Relaxed structures: Pm-3m VTc(100) on Pm-3m BaSnO3(100)

2 cells of VTc(100) on 1 of BaSnO3(100), with [01-1] along [010]; the film is strained by −2.9% and −2.9% in the plane and +1.5% along its normal. The learned potential PET-MAD placed the film on the substrate, for up to three pairs of terminations. DFT then relaxed up to 6 Å on each side of the interface, with the rest of the substrate held and the rest of the film rigid, and the same atoms of each slab alone.

The interface (5 Ba, 15 O, 5 Sn, 8 Tc and 8 V atoms), relaxed in r2SCAN+rVV10:
41
Lattice="4.1233 0 0 0 4.1233 0 0 0 44.8" pbc="T T F"
O 2.059 2.06 6.939
Ba 0.001 4.122 7.063
O 0 2.06 9
Sn 2.061 2.059 8.978
O 2.062 4.122 9
O 2.061 2.062 11.049
Ba 4.121 4.12 11.078
O 2.062 0 13.112
O 0 2.062 13.112
Sn 2.062 2.062 13.112
Ba 0 0 15.174
O 2.062 2.062 15.174
O 2.062 0 17.236
O 0 2.062 17.236
Sn 2.062 2.062 17.236
Ba 0 0 19.297
O 2.062 2.062 19.297
O 2.066 0 21.403
O 0.004 2.062 21.404
Sn 2.066 2.062 21.36
Ba 0.006 0 23.413
O 2.068 2.062 23.458
Sn 2.068 2.062 25.509
O 2.076 4.122 25.539
O 0.019 2.061 25.556
V 2.197 0.02 27.546
V 3.988 2.048 27.552
Tc 2.025 2.072 28.944
Tc 4.104 0.01 28.984
V 2.018 0.013 30.564
V 4.082 2.074 30.565
Tc 4.082 0.012 32.027
Tc 2.028 2.072 32.013
V 2.022 0.012 33.591
V 4.084 2.073 33.591
Tc 4.084 0.012 35.068
Tc 2.022 2.074 35.068
V 2.023 0.013 36.662
V 4.084 2.074 36.662
Tc 4.086 0.014 38.014
Tc 2.024 2.075 38.014

The strained slab of Pm-3m VTc(100) alone (8 Tc and 8 V atoms), relaxed in r2SCAN+rVV10:
16
Lattice="4.1233 0 0 0 4.1233 0 0 0 24" pbc="T T F"
V 2.064 0.116 6.785
V 4.12 1.968 6.785
Tc 0.004 0.007 8.15
Tc 2.066 2.078 8.149
V 2.066 0.015 9.754
V 0.005 2.072 9.754
Tc 0.004 0.013 11.213
Tc 2.066 2.073 11.213
V 2.065 0.012 12.781
V 0.004 2.074 12.781
Tc 0.004 0.013 14.258
Tc 2.066 2.075 14.258
V 2.066 0.013 15.852
V 0.004 2.075 15.852
Tc 0.006 0.014 17.203
Tc 2.067 2.076 17.203

The interface (5 Ba, 15 O, 5 Sn, 8 Tc and 8 V atoms), relaxed in r2SCAN+rVV10:
41
Lattice="4.1233 0 0 0 4.1233 0 0 0 44.8" pbc="T T F"
O 2.059 2.06 6.883
Ba 0.001 4.122 7.007
O 0 2.06 8.943
Sn 2.061 2.059 8.922
O 2.062 4.122 8.943
O 2.061 2.062 10.992
Ba 4.121 4.12 11.021
O 2.062 0 13.056
O 0 2.062 13.056
Sn 2.062 2.062 13.056
Ba 0 0 15.117
O 2.062 2.062 15.117
O 2.062 0 17.179
O 0 2.062 17.179
Sn 2.062 2.062 17.179
Ba 0 0 19.241
O 2.062 2.062 19.241
O 2.062 0 21.303
O 0 2.062 21.303
Sn 2.062 2.062 21.299
Ba 0.001 0.001 23.348
O 2.062 2.062 23.363
O 0.001 2.065 25.332
O 2.063 4.123 25.333
Sn 2.062 2.062 25.429
Tc 2.061 0.011 27.513
Tc 4.122 2.072 27.513
V 4.12 0.014 28.885
V 2.058 2.076 28.919
Tc 2.059 0.014 30.518
Tc 4.12 2.075 30.518
V 4.12 0.014 31.971
V 2.058 2.075 31.983
Tc 2.058 0.013 33.55
Tc 4.119 2.075 33.55
V 4.117 0.013 35.028
V 2.055 2.075 35.028
Tc 2.055 0.013 36.611
Tc 4.117 2.074 36.611
V 0.002 0.012 37.973
V 2.064 2.074 37.973

The strained slab of Pm-3m VTc(100) alone (8 Tc and 8 V atoms), relaxed in r2SCAN+rVV10:
16
Lattice="4.1233 0 0 0 4.1233 0 0 0 24" pbc="T T F"
Tc 2.063 0.011 6.798
Tc 0.002 2.073 6.798
V 0.001 0.012 8.124
V 2.063 2.074 8.124
Tc 2.063 0.012 9.741
Tc 0.001 2.074 9.741
V 0.002 0.012 11.191
V 2.063 2.073 11.191
Tc 2.063 0.012 12.766
Tc 0.001 2.073 12.766
V 4.122 0.012 14.244
V 2.061 2.073 14.244
Tc 2.06 0.011 15.828
Tc 4.122 2.072 15.828
V 0.007 0.011 17.189
V 2.069 2.072 17.189
